Relaxed structures: In0.8125Ga0.1875As0.1875P0.8125/In0.875Al0.125As0.8125P0.1875 on InP(001)

Each layer is strained to the substrate's lattice, and an alloy is one quasirandom cell.

Bulk In0.875Al0.125As0.8125P0.1875, strained in its (001) plane (2 Al, 13 As, 14 In and 3 P atoms), relaxed in r2SCAN+rVV10:
32
Lattice="8.3226 0 0 0 8.3226 0 0 0 12.217" pbc="T T T"
Al 4.192 4.177 0.788
In 8.29 4.18 0.795
In 4.22 8.304 0.825
In 8.25 8.295 0.842
As 2.183 4.173 2.209
As 6.134 4.272 2.31
As 2.08 8.315 2.298
P 6.227 8.212 2.397
In 2.096 2.099 3.8
In 6.224 2.059 3.751
In 2.137 6.229 3.84
Al 6.182 6.272 3.794
As 8.209 6.25 5.222
P 4.28 6.261 5.246
As 4.176 2.068 5.347
As 8.307 2.074 5.32
In 4.19 4.229 6.79
In 8.302 4.188 6.828
In 4.22 8.26 6.843
In 8.268 8.297 6.881
As 2.096 4.177 8.36
As 6.233 4.166 8.391
As 2.103 8.308 8.384
P 6.222 8.313 8.408
In 6.215 2.05 9.911
In 6.219 6.268 9.915
In 2.112 2.089 9.958
In 2.106 6.234 9.961
As 8.298 2.059 11.482
As 4.18 6.153 11.548
As 8.307 6.256 11.454
As 4.193 2.166 11.575

A superlattice of the two layers (4 Al, 24 As, 4 Ga, 40 In and 24 P atoms), relaxed in r2SCAN:
96
Lattice="8.3226 0 0 0 8.3226 0 0 0 35.6912" pbc="T T T"
In 4.236 4.232 0.622
In 8.252 4.197 0.702
Ga 4.241 8.258 0.653
In 8.265 8.293 0.679
As 2.113 4.191 2.139
As 2.205 8.285 2.059
P 6.128 8.304 2.111
P 6.209 4.174 2.195
In 2.156 2.059 3.647
In 6.172 2.068 3.613
In 6.18 6.251 3.646
In 2.145 6.259 3.713
P 8.314 2.079 5.002
P 8.306 6.239 5.045
P 4.177 2.085 5.226
P 4.184 6.234 5.251
Ga 4.21 0.003 6.487
In 8.277 0.009 6.463
In 0 4.149 6.505
Ga 4.169 4.155 6.538
As 2.176 0.001 7.859
P 6.142 0.002 7.859
P 2.192 4.157 7.895
P 6.136 4.156 7.889
In 2.14 2.097 9.408
In 6.182 2.062 9.352
In 2.139 6.223 9.406
In 6.183 6.258 9.351
P 8.303 2.076 10.77
P 8.304 6.242 10.775
P 4.183 1.984 10.933
P 4.181 6.334 10.938
In 8.275 4.156 12.238
Ga 4.208 0.003 12.281
In 8.285 0.002 12.263
In 4.196 4.155 12.299
As 2.187 0.014 13.706
P 6.136 0.005 13.688
As 2.058 4.143 13.782
P 6.252 4.153 13.76
In 6.208 2.072 15.214
In 6.2 6.247 15.188
In 2.111 6.257 15.29
In 2.107 2.061 15.35
P 8.285 6.27 16.648
P 8.269 2.046 16.72
P 4.211 2.17 16.818
P 4.19 6.145 16.768
Al 4.194 4.18 18.131
In 8.28 4.19 18.118
In 4.228 8.298 18.177
In 8.233 8.284 18.189
As 2.175 4.179 19.538
As 2.075 8.313 19.63
As 6.135 4.277 19.653
P 6.224 8.209 19.756
In 2.091 2.103 21.129
In 6.225 2.065 21.095
Al 6.179 6.27 21.145
In 2.133 6.23 21.177
P 4.274 6.261 22.591
As 8.21 6.251 22.568
As 4.17 2.07 22.683
As 8.309 2.074 22.662
In 4.189 4.227 24.135
In 8.304 4.188 24.173
In 4.217 8.264 24.19
In 8.269 8.298 24.228
As 2.095 4.177 25.706
As 6.233 4.166 25.736
As 2.1 8.309 25.737
P 6.223 8.315 25.758
In 2.109 2.094 27.31
In 6.219 2.053 27.263
In 2.102 6.231 27.311
In 6.222 6.267 27.267
As 8.299 2.071 28.845
As 8.308 6.244 28.815
As 4.191 2.17 28.921
As 4.178 6.152 28.894
Al 4.188 4.179 30.355
In 8.29 4.181 30.401
In 4.21 8.306 30.384
In 8.256 8.295 30.406
As 2.203 4.178 31.805
As 6.109 4.276 31.897
P 6.224 8.216 31.943
As 2.08 8.319 31.871
In 6.208 2.045 33.318
In 2.125 2.094 33.391
In 2.164 6.245 33.43
Al 6.164 6.299 33.36
As 8.203 6.232 34.751
As 8.303 2.098 34.861
P 4.296 6.357 34.866
As 4.196 1.976 34.969
